Relaxed structures: amorphous SiO2/HfO2 with an oxide layer of 75% Ga and 25% Ho

Each slab has the added oxide between SiO2 below and HfO2 above. Learned potentials melted, quenched and relaxed it. DFT then relaxed only its middle, for up to 12 steps.

A slab (Ga6Hf24Ho2O108Si24), relaxed in r2SCAN:
164
Lattice="10.5 0 0 0 10.5 0 0 0 29" pbc="T T F"
O 5.676 0.878 5.245
O 5.989 3.707 5.377
O 4.788 8.552 5.461
O 7.83 5.786 5.653
O 5.156 6.067 6.008
Si 5.959 2.256 6.128
O -0.001 6.681 6.1
O 2.629 6.923 6.14
Si 5.198 10.013 6.064
Si 6.423 5.077 6.154
Si 4.192 7.309 6.367
O 2.158 2.069 6.522
O 1.403 4.589 6.517
Si 8.938 6.659 6.508
O 8.448 8.192 6.501
O 8.978 0.225 6.736
O 3.774 10.405 6.734
O 7.445 2.252 6.751
Si 1.363 6.176 6.84
O 10.113 2.678 7.043
O 6.44 9.789 7.086
O 4.737 2.256 7.228
Si 1.163 3.161 7.203
Si 3.377 1.341 7.317
Si 8.837 1.728 7.348
Si 8.029 9.513 7.293
O 6.666 4.734 7.748
O 8.926 6.031 8.018
O 4.245 7.67 7.965
O 1.363 6.406 8.468
O 6.693 7.176 8.589
Si 7.486 5.762 8.702
O 2.813 1.052 8.815
O 1.645 3.34 8.759
O 8.263 9.516 8.904
O 8.643 1.626 8.956
Si 5.213 7.354 9.205
O 0.287 0.587 9.354
Si 1.528 1.713 9.506
Si 9.147 0.274 9.637
O 4.822 5.83 9.641
Si 1.256 6.22 10.058
O 7.626 5.312 10.252
O 0.013 5.297 10.502
O 5.158 8.257 10.546
O 2.485 5.415 10.688
O 1.165 7.736 10.718
Si 4.051 5.288 10.947
O 1.797 1.672 11.098
O 8.67 0.48 11.166
O 9.222 3.114 11.199
O 4.502 3.767 11.223
O 6.71 2.189 11.43
Si 8.264 1.927 11.804
Si 10.073 4.37 11.754
Si 7.51 5.603 11.851
O 6.944 7.082 12.125
Si 5.385 7.631 12.074
Si 1.269 8.629 12.059
O 0.354 10.01 12.071
Si 1.654 0.54 12.243
Si 5.684 3.198 12.189
O 4.419 6.3 12.159
O 2.632 9.655 12.262
O 9.029 5.48 12.531
O 6.622 4.484 12.59
O 0.689 3.917 12.799
O 5.013 8.554 13.281
O 8.564 2.02 13.391
O 5.016 2.436 13.414
O 1.176 7.734 13.385
O 1.801 1.38 13.608
Ga 0.55 2.703 14.269
Ho 10.182 6.438 14.494
Ho 3.287 8.804 14.463
Hf 3.643 2.36 14.834
O 3.941 0.246 14.993
O 10.007 4.142 14.981
Ga 8.306 1.409 15.065
O 3.885 4.323 15.103
O 10.029 0.827 15.313
O 9.149 8.095 15.535
O 1.758 2.918 15.646
O 7.016 0.368 15.695
O 1.311 6.07 15.945
Ga 10.185 9.618 15.947
O 8.497 5.736 16.145
O 1.372 8.859 16.063
Ga 2.5 4.659 16.171
O 4.647 8.539 16.209
Si 9.12 4.268 16.289
Hf 5.299 0.011 16.426
O 8.258 2.865 16.373
O 4.601 2.027 16.61
Hf 8.267 7.426 17.38
Hf 1.544 7.425 17.487
O 3.296 6.266 17.59
O 6.388 6.299 17.672
O 9.501 9.446 17.71
O 9.813 4.176 17.812
O 2.601 3.895 17.918
O 6.642 8.862 17.879
O 10.134 6.928 17.999
Hf 4.848 7.581 17.995
O 3.018 8.73 18.209
Ga 4.67 2.472 18.405
O 6.493 3.367 18.363
Hf 8.391 2.62 18.478
O 5.2 0.598 18.575
Ga 1.416 2.617 18.613
O 10.363 1.628 18.658
O 2.818 1.463 18.888
O 8.001 0.934 19.383
Hf 6.501 5.144 19.4
O 8.207 6.294 19.358
Hf 9.868 10.273 19.449
Hf 3.039 5.186 19.484
Hf 10.067 5.452 19.502
O 1.433 6.399 19.52
Hf 3.1 10.132 19.545
Hf 6.621 9.968 19.558
O 4.792 6.255 19.7
O 4.554 3.652 19.911
O 1.199 9.5 19.94
O 1.169 3.853 20.015
O 8.418 3.862 20.022
O 4.829 8.993 20.018
O 8.344 9.001 20.07
O 3.012 5.011 21.652
O 6.51 5.014 21.652
O 10.003 5.014 21.653
O 3.011 10.261 21.653
O 6.511 10.264 21.654
O 10.004 10.265 21.654
O 3.016 2.485 21.845
O 3.017 7.735 21.846
O 6.516 2.487 21.85
O 10.015 2.489 21.85
O 6.517 7.738 21.851
O 10.014 7.739 21.85
Hf 1.266 3.601 22.137
Hf 4.766 3.602 22.137
Hf 8.264 3.604 22.14
Hf 1.266 8.851 22.137
Hf 4.767 8.852 22.138
Hf 8.265 8.855 22.141
Hf 3.016 1.016 23.237
Hf 6.516 1.017 23.24
Hf 10.015 1.018 23.239
Hf 3.016 6.265 23.235
Hf 6.516 6.265 23.239
Hf 10.015 6.268 23.238
O 1.262 4.972 23.605
O 4.765 4.971 23.608
O 8.261 4.974 23.612
O 1.262 10.222 23.607
O 4.766 10.222 23.609
O 8.261 10.225 23.614
O 1.268 2.163 23.663
O 4.764 2.164 23.664
O 8.267 2.167 23.665
O 1.268 7.413 23.663
O 4.765 7.413 23.664
O 8.267 7.416 23.666

A slab (Ga6Hf24Ho2O108Si24), relaxed in r2SCAN:
164
Lattice="10.5 0 0 0 10.5 0 0 0 29" pbc="T T F"
O 1.223 1.496 5.42
O 0.797 4.043 5.413
O 8.543 4.627 5.389
O 10.306 6.548 5.411
O 5.775 4.204 5.65
O 3.434 2.932 5.704
O 0.224 9.252 5.749
Si 10.056 5 5.893
Si 1.808 2.898 6.029
Si 1.114 0.074 6.201
Si 7.151 4.893 6.213
O 6.842 6.506 6.245
O 2.092 7.518 6.241
Si 0.482 7.724 6.293
O 2.669 10.062 6.255
Si 4.738 3.371 6.607
O 4.549 8.046 6.551
Si 3.081 8.616 6.889
Si 5.918 7.465 7.182
O 5.706 2.26 7.377
O 10.038 4.964 7.525
O 0.391 0.531 7.57
O 1.788 3.089 7.667
O 7.397 4.171 7.66
O 6.677 8.809 7.664
O 8.363 1.619 7.755
O 4.088 4.281 7.803
O 0.072 7.45 7.869
Si 7.131 2.637 8.144
Si 9.507 0.617 8.377
Si 2.647 4.184 8.539
O 1.87 5.605 8.528
Si 0.286 5.98 8.549
O 5.611 6.534 8.474
O 2.691 8.867 8.454
O 8.942 9.605 8.482
Si 7.537 9.067 9.01
O 9.919 1.368 9.727
O 6.959 2.896 9.756
O 2.44 3.57 10.04
O 10.116 6.028 9.975
Si 5.932 6.871 9.992
O 7.313 7.762 9.976
Si 3.232 8.59 10.009
O 7.108 10.25 10.076
O 4.58 7.714 10.334
O 3.655 10.042 10.567
O 6.243 5.487 10.727
O 4.701 3.468 10.946
Si 6.247 3.861 10.884
O 2.051 7.942 10.931
O 9.815 3.738 10.984
Si 9.775 2.148 11.107
Si 3.202 3.167 11.415
Si 10.01 5.32 11.428
Si 7.092 0.366 11.574
O 5.618 0.996 11.691
O 8.413 1.353 11.793
Si 4.122 0.365 11.86
O 3.115 1.618 11.975
O 0.359 1.54 12.117
O 0.967 5.793 12.132
O 8.821 5.928 12.246
O 6.896 3.53 12.31
Si 1.958 7.087 12.318
O 9.691 9.024 12.51
O 2.778 3.964 12.727
O 3.473 6.579 12.652
O 7.266 9.963 12.943
O 5.924 7.693 13.021
Hf 9.822 0.259 13.193
O 4.111 10.091 13.298
Ho 8.3 7.61 13.355
O 10.148 3.784 13.645
Si 4.748 6.732 13.624
O 1.459 7.925 13.617
Ga 5.969 3.705 13.818
Ga 1.402 4.139 13.842
Ga 5.768 9.288 14.094
O 5.43 5.397 14.202
O 1.084 0 14.341
Ga 8.895 4.238 14.847
Si 0.977 8.927 14.808
O 4.693 2.826 14.872
O 9.067 1.058 14.958
O 7.339 3.173 14.986
O 8.305 5.944 14.969
O 4.292 7.515 14.97
Ho 3.365 1.083 15.078
O 1.807 5.425 15.119
O 5.603 0.225 15.282
O 1.685 2.686 15.303
O 9.914 8.657 15.276
O 7.124 8.343 15.367
Hf 7.179 1.242 15.827
Ga 0.048 1.859 15.788
Ga 6.968 6.581 16.047
O 1.977 8.722 16.047
Hf 2.809 6.935 16.221
O 9.892 3.605 16.369
Hf 4.953 3.561 16.78
Hf 1.258 4.315 16.876
Hf 8.833 8.87 17.004
O 3.784 1.756 17.148
O 3.359 4.862 17.081
O 6.247 5.198 17.1
O 0.346 0.893 17.273
O 7.927 0.147 17.387
O 6.43 2.244 17.355
O 0.97 6.218 17.432
O 7.931 7.144 17.612
O 3.839 7.265 17.848
O 10.165 8.62 18.397
O 1.357 3.275 18.564
O 4.571 3.623 18.892
O 7.988 3.585 18.929
Hf 7.529 5.483 18.871
Hf 3.969 5.699 18.996
Hf 0.599 1.553 19.091
Hf 7.517 1.699 19.114
Hf 4.016 1.744 19.163
Hf 0.431 7.01 19.221
O 2.317 0.737 19.665
O 5.726 0.863 19.654
O 9.258 0.922 19.696
O 5.825 5.912 19.738
O 9.357 5.951 19.662
O 2.178 5.995 19.766
O 0.501 2.006 21.358
O 4.007 2.002 21.353
O 7.512 2.002 21.353
O 0.51 7.258 21.367
O 4.016 7.257 21.358
O 7.511 7.255 21.362
O 4.011 4.729 21.544
O 0.508 4.731 21.556
O 7.51 4.727 21.553
O 0.506 9.977 21.559
O 4.007 9.977 21.552
O 7.51 9.974 21.554
Hf 2.257 0.594 21.841
Hf 5.759 0.591 21.835
Hf 9.257 0.594 21.842
Hf 2.261 5.848 21.843
Hf 5.761 5.846 21.841
Hf 9.258 5.847 21.848
Hf 0.507 3.259 22.943
Hf 4.009 3.259 22.935
Hf 7.508 3.254 22.939
Hf 4.01 8.508 22.945
Hf 7.508 8.507 22.949
Hf 0.508 8.51 22.952
O 2.256 1.967 23.309
O 5.76 1.963 23.305
O 9.254 1.964 23.316
O 2.267 7.216 23.317
O 5.76 7.213 23.318
O 9.258 7.215 23.324
O 2.262 4.407 23.364
O 5.756 4.405 23.365
O 9.256 4.406 23.372
O 2.258 9.659 23.373
O 5.758 9.656 23.368
O 9.256 9.658 23.377

A slab (Ga6Hf24Ho2O108Si24), relaxed in r2SCAN:
164
Lattice="10.5 0 0 0 10.5 0 0 0 29" pbc="T T F"
O 5.078 5.465 5.409
O 4.267 8.167 5.356
O 4.216 2.88 5.484
O 3.462 0.288 5.599
O 9.48 2.924 5.796
O 6.843 3.628 5.848
O 1.594 2.156 5.878
Si 5.203 6.975 6.035
O 1.657 8.867 5.995
Si 5.261 3.991 6.109
O 6.788 7.422 6.137
Si 3.259 9.254 6.106
O 10.28 0.239 6.231
Si 3.172 1.799 6.155
O 8.656 5.58 6.318
Si 0.085 1.847 6.427
Si 8.335 3.964 6.423
O 9.494 8.159 6.367
Si 0.212 9.227 6.718
Si 8.275 7.118 6.799
O 4.516 6.729 7.475
O 4.916 3.97 7.721
O 3.715 9.208 7.676
O 3.427 1.845 7.766
O 0.013 2.103 8.029
O 8.313 3.641 8.003
O 0.502 9.185 8.337
O 8.092 7.309 8.419
Si 3.869 7.798 8.474
Si 4.4 2.756 8.695
Si 9.313 2.744 8.897
O 2.362 7.375 8.902
O 5.733 1.923 9.09
O 8.365 1.497 9.288
Si 1.029 8.111 9.479
O 10.354 7.013 9.62
Si 8.752 7.025 9.834
O 4.683 8.13 9.813
Si 6.932 1.202 9.924
O 3.731 3.412 10.019
O 6.906 10.114 10.12
O 9.866 3.415 10.217
O 8.288 5.545 10.28
O 8.279 8.073 10.942
O 1.27 8.664 11.014
Si 9.183 4.536 11.131
Si 4.832 7.827 11.393
O 6.967 1.714 11.47
O 5.462 6.371 11.517
Si 7.335 9.278 11.463
Si 3.88 3.489 11.629
O 10.459 5.254 11.751
O 5.535 3.684 12.008
O 5.902 8.841 12.059
O 3.308 2.068 12.157
O 3.447 7.944 12.235
O 8.213 3.914 12.278
Si 6.929 2.958 12.444
O 3.405 4.739 12.527
Si 1.884 8.296 12.507
O 8.167 9.983 12.639
Ga 5.109 5.419 12.969
Si 0.019 5.866 13.221
O 1.2 6.955 13.23
O 4.285 0.184 13.691
Si 3.414 1.567 13.689
O 9.087 6.327 13.744
O 1.685 9.328 13.714
O 9.699 1.799 13.782
Ga 8.813 0.32 14.028
O 6.899 2.612 14.018
O 0.531 4.636 14.195
O 6.127 5.473 14.412
O 2.031 1.59 14.484
O 4.322 2.673 14.492
Ga 9.906 3.246 14.754
Ga 7.845 5.626 14.929
O 5.857 8.841 15.059
Si 4.988 10.19 15.074
Si 5.774 2.471 15.201
O 5.984 0.887 15.571
O 8.658 9.983 15.625
O 8.624 4.111 15.756
Ho 1.814 9.032 15.844
Ga 7.417 8.63 15.92
Ho 1.623 5.269 15.995
O 3.732 10.161 16.135
Ga 1.587 1.687 16.209
O 8.166 6.99 16.166
O 2.77 7.044 16.298
O 0.425 3.105 16.379
O 5.712 3.432 16.456
O 0.55 0.254 16.557
O 0.107 5.487 17.548
O 2.726 1.802 17.709
O 0.01 8.513 17.651
Hf 9.386 10.387 17.73
O 8.435 1.727 17.753
Hf 9.229 3.631 17.806
O 2.688 4.752 17.754
O 7.914 8.862 17.796
O 5.141 5.421 17.942
O 5.217 8.708 17.864
Hf 4.408 3.478 18.038
Hf 3.992 7.081 18.04
O 5.292 1.597 18.091
O 8.045 5.227 18.073
Hf 9.204 6.962 18.088
O 2.65 8.891 18.073
Hf 4.153 10.45 18.269
O 0.331 3.368 19.145
O 0.337 0.108 19.248
Hf 1.446 5.158 19.343
Hf 6.905 1.693 19.385
Hf 6.583 5.341 19.446
Hf 1.242 8.687 19.407
Hf 6.643 8.75 19.443
Hf 1.584 1.771 19.464
O 5.662 3.521 19.599
O 0.249 6.895 19.623
O 2.792 6.849 19.687
O 5.517 7.068 19.737
O 8.184 3.365 19.787
O 8.091 7.089 19.808
O 5.596 10.419 19.769
O 8.165 10.487 19.765
O 2.884 0.142 19.879
O 2.861 3.438 19.877
O 1.739 1.732 21.492
O 6.988 1.729 21.493
O 1.738 5.23 21.494
O 6.986 5.231 21.494
O 1.738 8.731 21.491
O 6.989 8.727 21.492
O 4.266 1.732 21.693
O 9.518 1.728 21.692
O 4.266 5.234 21.692
O 9.516 5.226 21.693
O 4.267 8.732 21.691
O 9.517 8.729 21.69
Hf 3.156 3.482 21.977
Hf 8.405 3.477 21.978
Hf 3.155 6.983 21.977
Hf 8.406 6.978 21.977
Hf 3.156 10.48 21.977
Hf 8.407 10.479 21.977
Hf 0.494 1.727 23.08
Hf 5.741 1.73 23.079
Hf 0.492 5.226 23.08
Hf 5.741 5.231 23.081
Hf 0.491 8.727 23.078
Hf 5.744 8.73 23.079
O 7.036 3.479 23.449
O 7.038 10.482 23.449
O 1.79 3.479 23.45
O 4.596 3.483 23.505
O 9.848 3.476 23.505
O 1.79 6.981 23.451
O 4.599 6.984 23.504
O 7.04 6.982 23.451
O 9.849 6.978 23.502
O 1.79 10.479 23.45
O 4.598 10.48 23.504
O 9.848 10.477 23.504

A slab (Ga6Hf24Ho2O108Si24), relaxed in r2SCAN:
164
Lattice="10.5 0 0 0 10.5 0 0 0 29" pbc="T T F"
O 6.141 0.869 5.414
O 4.824 8.987 5.535
O 6.362 3.542 5.641
O 5.346 5.989 5.593
O 8.602 1.873 5.701
O 3.577 0.885 6.035
Si 7.016 2.098 6.041
Si 4.957 0.007 6.142
O 0.947 1.643 6.175
O 10.083 3.88 6.164
O 9.335 6.486 6.225
Si 5.143 7.518 6.202
O 1.465 5.712 6.269
Si 9.977 2.309 6.51
Si 5.979 4.816 6.571
Si 10.425 5.354 6.721
O 6.708 7.78 6.683
O 1.809 9.721 6.827
Si 2.174 0.802 6.855
Si 7.979 6.825 7.101
O 3.753 7.246 7.065
O 7.331 5.355 7.29
Si 2.366 6.455 7.419
O 6.782 2.084 7.654
O 5.356 10.391 7.74
O 5.014 4.557 7.851
O 1.222 7.476 7.965
O 9.706 1.882 8.056
Si 1.21 9.049 8.174
O 10.347 5.186 8.336
O 8.545 7.534 8.42
O 10.334 9.829 8.45
Si 6.513 0.741 8.511
O 2.41 1.189 8.451
O 2.702 5.34 8.546
O 7.905 10.429 8.53
Si 9.359 0.531 8.891
Si 4.13 4.897 9.167
O 2.06 9.466 9.517
Si 2.479 0.493 9.923
Si 0.092 5.325 9.941
O 4.175 3.53 9.998
Si 8.328 7.183 10.019
O 6.188 1.105 10.053
O 4.477 6.181 10.061
O 9.141 5.846 10.444
O 9.599 0.525 10.494
O 0.577 3.878 10.499
O 6.855 6.745 10.507
O 1.069 6.446 10.629
O 3.882 0.243 10.653
O 8.687 8.529 10.806
O 1.701 1.527 10.966
Si 5.232 0.795 11.329
Si 5.538 6.3 11.268
Si 9.651 9.668 11.443
Si 1.309 2.964 11.628
Si 4.345 3.59 11.602
O 0.584 8.893 11.629
O 5.382 4.801 11.993
Si 1.019 7.379 11.987
O 4.88 2.188 12.129
O 2.778 3.791 12.081
O 5.168 7.376 12.397
O 5.84 10.332 12.433
O 2.574 7.297 12.503
O 9.253 10.169 12.863
O 0.578 3.135 13.047
O 0.215 6.627 13.178
Si 3.899 7.363 13.425
Ho 1.816 5.011 13.841
Ga 5.474 9.776 14.114
O 3.872 5.883 14.15
O 4.029 8.666 14.368
Ga 8.428 10.423 14.369
O 7.144 8.946 14.457
O 5.861 3.196 14.619
O 8.538 1.738 14.658
Ga 5.406 5.038 14.893
O 1.438 8.057 15.139
O 2.613 0.706 15.211
O 2.366 3.372 15.153
O 6.254 6.609 15.2
Ga 10.499 6.986 15.244
Ho 10.427 2.964 15.305
O 0.274 5.137 15.377
O 5.438 0.52 15.459
Hf 3.942 2.244 15.496
Ga 7.31 2.612 15.672
Si 7.275 7.775 15.658
O 9.236 9.834 15.837
O 8.747 7.07 15.866
Hf 2.216 9.544 16.126
O 8.489 3.936 16.252
O 4.677 4.304 16.403
O 6.822 8.633 17.009
O 10.427 1.814 17.238
O 7.235 1.435 17.328
O 4.156 1.671 17.381
O 3.8 9.429 17.362
O 0.383 6.804 17.469
O 0.724 9.646 17.531
Hf 5.516 0.001 17.596
Hf 9.441 0.055 17.573
Hf 9.157 5.388 17.602
O 3.524 6.719 17.631
O 7.122 6.046 17.824
Hf 5.099 5.368 18.014
O 0.549 4.356 18.055
Ga 1.938 5.622 18.062
O 3.252 4.362 18.626
O 8.944 9.059 18.871
O 5.706 3.751 19.039
O 8.772 3.843 18.965
Hf 7.251 7.756 19.004
Hf 7.293 2.524 19.128
Hf 3.822 2.577 19.142
Hf 0.144 2.684 19.051
Hf 0.376 8.101 19.099
Hf 3.731 8.154 19.123
O 5.628 9.147 19.143
O 5.535 1.232 19.496
O 9.048 1.302 19.503
O 1.965 1.814 19.478
O 9.059 6.593 19.464
O 2.073 9.086 19.534
O 1.88 6.593 19.634
O 5.404 6.674 19.606
O 0.252 2.511 21.217
O 3.745 2.513 21.215
O 7.253 2.51 21.214
O 0.251 7.76 21.212
O 3.746 7.762 21.212
O 7.253 7.761 21.209
O 0.256 5.232 21.408
O 3.753 5.236 21.407
O 7.255 5.234 21.401
O 0.255 10.484 21.407
O 3.753 10.488 21.406
O 7.255 10.486 21.408
Hf 2.003 1.105 21.699
Hf 5.505 1.103 21.698
Hf 9.006 1.102 21.699
Hf 2.004 6.354 21.698
Hf 5.506 6.352 21.693
Hf 9.006 6.351 21.695
Hf 0.255 3.767 22.801
Hf 3.754 3.77 22.798
Hf 7.256 3.768 22.794
Hf 0.254 9.015 22.797
Hf 3.753 9.019 22.796
Hf 7.255 9.015 22.795
O 2.003 2.477 23.171
O 5.503 2.478 23.166
O 9.005 2.475 23.17
O 2.006 4.92 23.228
O 5.507 4.918 23.222
O 9.003 4.918 23.224
O 2.002 7.727 23.167
O 5.504 7.726 23.161
O 9.003 7.724 23.164
O 2.005 10.168 23.226
O 5.504 10.166 23.224
O 9.005 10.165 23.226

A slab (Ga6Hf24Ho2O108Si24), relaxed in r2SCAN:
164
Lattice="10.5 0 0 0 10.5 0 0 0 29" pbc="T T F"
O 1.266 4.502 5.406
O 0.423 7.21 5.514
O 9.204 5.132 5.583
O 2.024 1.841 5.731
O 6.231 4.824 5.771
O 7.524 7.031 5.839
O 1.295 9.807 5.799
O 6.347 9.361 5.92
Si 0.225 5.643 5.97
O 9.134 9.117 5.954
O 3.734 3.728 6.115
Si 2.143 3.384 6.235
Si 7.704 5.474 6.177
Si 0.193 8.676 6.239
O 3.873 10.435 6.323
Si 7.675 8.526 6.401
Si 2.305 0.413 6.465
Si 4.957 4.532 6.799
Si 5.14 9.681 6.996
O 4.251 5.845 7.437
O 0.579 5.734 7.564
O 7.866 5.01 7.726
O 4.654 8.32 7.735
O 1.551 3.405 7.777
O 0.396 8.59 7.831
O 2.048 0.667 8.048
O 5.615 3.677 8.016
O 7.579 8.41 8.026
O 5.914 10.472 8.197
O 7.849 2.363 8.465
Si 7.139 3.821 8.545
Si 4.088 7.032 8.525
Si 1.022 4.642 8.688
O 2.556 7.418 8.875
Si 7.001 9.549 9.021
Si 1.189 8.236 9.179
O 10.446 1.395 9.326
O 8.295 10.447 9.344
Si 1.392 0.648 9.499
Si 8.816 1.454 9.494
O 10.232 4.653 9.7
O 2.251 5.01 9.674
O 4.899 6.508 9.792
O 0.135 7.321 9.974
O 1.317 9.606 10.011
O 7.147 4.26 10.13
O 6.314 9.069 10.425
O 2.466 1.276 10.526
Si 10.183 5.979 10.702
O 8.619 1.885 11.034
O 8.671 6.159 11.206
Si 2.109 4.867 11.301
Si 4.709 6.387 11.389
Si 7.451 5.13 11.452
O 1.694 3.361 11.555
O 4.296 10.347 11.647
Si 3.371 1.13 11.85
O 0.832 5.754 11.839
Si 5.377 9.166 11.775
O 3.526 5.405 11.869
O 4.42 7.863 11.922
O 6.117 5.867 11.958
O 4.376 2.333 12.269
Si 8.827 1.45 12.573
O 7.917 4.362 12.814
O 8.968 10.385 12.926
Ga 1.218 2.698 13.134
O 6.21 9.226 13.137
O 2.319 1.069 13.199
O 7.382 1.902 13.265
O 9.996 2.306 13.281
Ga 4.16 2.927 13.931
Si 7.366 3.358 13.918
O 2.503 3.837 13.981
Ga 7.678 9.725 13.995
O 5.815 3.77 14.455
Hf 2.262 0.47 15.273
O 8.191 3.29 15.325
O 8.275 8.467 15.323
O 0.775 9.71 15.27
O 7.079 0.305 15.423
O 3.941 10.007 15.352
O 3.738 2.249 15.611
O 0.542 4.986 15.664
O 6.997 5.685 15.707
O 1.105 2.14 15.818
Hf 2.253 4.045 15.961
Si 5.764 4.658 15.965
Ga 9.731 9.389 16.032
Ga 5.591 9.854 15.964
Ga 9.451 4.353 16.133
O 4.228 5.202 16.05
O 5.704 8.174 16.749
Hf 7.548 7.202 16.991
Ho 7.674 1.768 17.134
O 5.949 3.453 17.098
O 9.474 0.267 17.411
O 9.629 8.117 17.417
O 2.313 0.395 17.545
O 9.558 2.999 17.471
O 9.156 5.611 17.54
O 5.867 0.398 17.635
O 2.298 5.561 17.622
O 2.339 8.058 17.635
Ho 4.179 1.8 17.823
O 2.332 3.008 17.751
Hf 4.104 6.864 17.807
Hf 0.654 1.763 17.934
O 5.986 6.01 17.951
Hf 0.681 6.935 18.041
O 7.54 8.422 18.766
O 7.576 3.098 19.079
O 4.302 8.444 19.109
Hf 2.435 9.547 19.117
Hf 9.259 4.264 19.228
Hf 6.042 4.413 19.2
Hf 9.335 9.547 19.164
Hf 5.956 9.651 19.233
O 4.277 3.321 19.343
Hf 2.422 4.315 19.288
O 0.618 8.401 19.438
O 0.589 3.158 19.464
O 0.589 0.419 19.562
O 0.593 5.696 19.619
O 3.982 5.818 19.594
O 7.714 0.306 19.672
O 4.087 0.405 19.651
O 7.72 5.561 19.777
O 2.389 4.517 21.312
O 5.893 4.509 21.315
O 9.389 4.512 21.312
O 2.384 9.763 21.311
O 5.89 9.76 21.317
O 9.381 9.763 21.315
O 2.389 1.788 21.513
O 5.89 1.784 21.52
O 9.387 1.788 21.515
O 2.387 7.04 21.497
O 5.886 7.034 21.505
O 9.384 7.037 21.501
Hf 0.636 0.673 21.801
Hf 4.137 0.673 21.807
Hf 7.638 0.671 21.808
Hf 0.636 5.922 21.79
Hf 4.135 5.92 21.795
Hf 7.636 5.918 21.795
Hf 2.39 3.259 22.897
Hf 5.891 3.256 22.902
Hf 9.391 3.259 22.899
Hf 2.386 8.504 22.891
Hf 5.888 8.501 22.895
Hf 9.385 8.502 22.894
O 0.64 2.107 23.328
O 4.139 2.107 23.334
O 7.641 2.105 23.336
O 0.638 4.548 23.263
O 4.137 4.547 23.267
O 7.641 4.546 23.27
O 7.636 7.35 23.322
O 0.637 7.352 23.317
O 4.134 7.352 23.321
O 0.632 9.793 23.266
O 4.132 9.791 23.269
O 7.635 9.79 23.275

A slab (Ga6Hf24Ho2O108Si24), relaxed in r2SCAN:
164
Lattice="10.5 0 0 0 10.5 0 0 0 29" pbc="T T F"
O 4.432 2.27 5.303
O 1.666 3.479 5.42
O 6.175 0.134 5.588
O 9.395 3.806 5.647
O 7.003 2.709 5.721
Si 5.783 1.675 6.03
Si 3.135 2.977 6.036
O 8.606 9.774 5.972
O 6.801 7.912 6.245
O 7.207 5.324 6.263
O 0.163 8.031 6.295
Si 0.353 3.848 6.371
Si 7.929 3.869 6.374
Si 7.053 9.508 6.415
O 0.58 0.2 6.528
O 3.737 4.37 6.601
O 2.503 6.864 6.748
Si 10.016 9.482 6.711
O 2.725 1.775 7.041
O 0.433 5.36 6.988
Si 6.63 6.561 7.15
Si 0.928 6.899 7.201
Si 3.577 5.791 7.347
O 5.041 6.431 7.439
Si 1.262 1.297 7.531
O 0.365 2.667 7.518
O 5.627 1.62 7.664
O 8.175 3.65 7.96
O 6.676 9.743 7.987
O 9.646 9.429 8.279
O 7.392 6.573 8.594
Si 6.426 0.661 8.722
O 2.892 5.455 8.778
O 0.65 7.372 8.756
O 1.536 0.612 8.96
O 7.923 1.244 8.985
Si 8.284 2.79 9.305
Si 10.106 8.454 9.479
O 5.619 0.378 10.067
O 9.691 3.117 10.092
O 7.012 3.228 10.228
Si 7.657 6.674 10.204
Si 2.632 5.801 10.342
O 8.898 7.717 10.27
Si 1.26 0.252 10.49
O 0.221 9.508 10.534
O 1.459 4.617 10.645
O 2.545 7.446 10.592
Si 0.516 3.324 11.032
O 8.213 5.345 11.018
O 6.221 6.895 10.966
O 1.048 1.736 11.208
O 2.522 10.131 11.228
O 3.899 5.5 11.296
Si 7.285 4.089 11.548
Si 3.062 8.652 11.635
Si 5.738 10.303 11.594
O 4.665 9.039 11.675
O 7.211 9.65 11.864
Si 5.248 6.059 12.006
O 5.98 4.638 12.287
O 5.63 1.086 12.568
O 0.266 3.533 12.633
O 7.973 3.173 12.689
O 9.601 0.051 12.767
O 2.58 8.15 13.075
Si 8.273 9.711 13.098
O 5.009 6.688 13.488
Ga 9.344 4.045 13.598
O 8.503 8.26 13.73
Ho 0.337 1.35 13.766
Hf 6.386 1.974 14.236
O 7.571 0.177 14.302
Ga 3.854 8.024 14.344
O 2.185 0.457 14.447
O 4.564 9.678 14.623
O 8.959 5.337 14.795
O 4.54 1.855 14.909
O 9.421 2.725 14.944
Si 3.715 0.471 15.035
O 6.581 3.913 15.002
Ga 8.671 7.176 15.183
Ho 5.39 5.682 15.572
O 10.354 0.195 15.682
Ga 8.232 3.874 15.891
O 3.66 7.091 15.9
O 6.97 7.038 15.966
Hf 8.438 0.197 16.184
O 7.105 1.725 16.209
O 10.078 7.665 16.193
Ga 1.477 10.267 16.412
O 3.262 0.404 16.625
O 2.198 3.4 17.004
O 7.989 9.295 17.468
O 1.71 8.752 17.566
O 8.214 3.846 17.677
O 5.229 6.064 17.743
O 5.081 3.399 17.848
O 1.689 5.962 17.946
O 5.095 8.646 17.876
O 1.319 0.971 17.955
O 8.828 1.212 17.991
Hf 3.494 2.072 17.987
O 8.618 6.511 17.977
Hf 3.464 7.456 18.029
O 5.253 0.934 18.087
Hf 0.036 7.3 18.067
Hf 6.816 7.532 18.055
Hf 6.786 2.322 18.293
Si 1.782 4.347 18.27
Ga 10.418 2.056 18.498
O 0.257 3.816 18.749
O 3.024 3.868 19.261
O 10.281 8.989 19.256
Hf 5.01 4.855 19.419
Hf 8.528 5.083 19.41
Hf 5.111 9.99 19.444
Hf 1.595 10.06 19.489
Hf 8.537 10.113 19.462
O 3.276 8.972 19.553
O 6.818 3.723 19.742
O 6.901 8.909 19.683
O 3.263 1.022 19.776
O 6.816 6.244 19.789
O 3.705 6.41 19.765
O 6.966 0.977 19.88
O 10.152 6.257 19.874
O 10.322 0.966 19.987
O 1.586 5.07 21.54
O 5.085 5.073 21.538
O 8.594 5.072 21.539
O 1.587 10.321 21.539
O 5.088 10.324 21.538
O 8.594 10.32 21.539
O 1.586 2.349 21.735
O 8.584 2.349 21.737
O 5.083 2.352 21.732
O 1.583 7.598 21.738
O 5.083 7.6 21.735
O 8.58 7.598 21.737
Hf 3.334 1.237 22.022
Hf 6.833 1.239 22.023
Hf 10.335 1.236 22.022
Hf 3.332 6.488 22.024
Hf 6.831 6.487 22.025
Hf 10.332 6.486 22.025
Hf 1.586 3.822 23.124
Hf 5.084 3.823 23.122
Hf 8.587 3.822 23.123
Hf 1.584 9.073 23.124
Hf 5.083 9.073 23.124
Hf 8.584 9.072 23.124
O 3.336 2.676 23.548
O 6.832 2.677 23.548
O 10.335 2.676 23.546
O 3.334 5.118 23.497
O 6.835 5.116 23.494
O 10.336 5.117 23.499
O 3.334 7.928 23.549
O 10.331 7.926 23.549
O 3.333 10.368 23.495
O 6.835 10.367 23.493
O 10.336 10.366 23.497
O 6.83 7.926 23.552
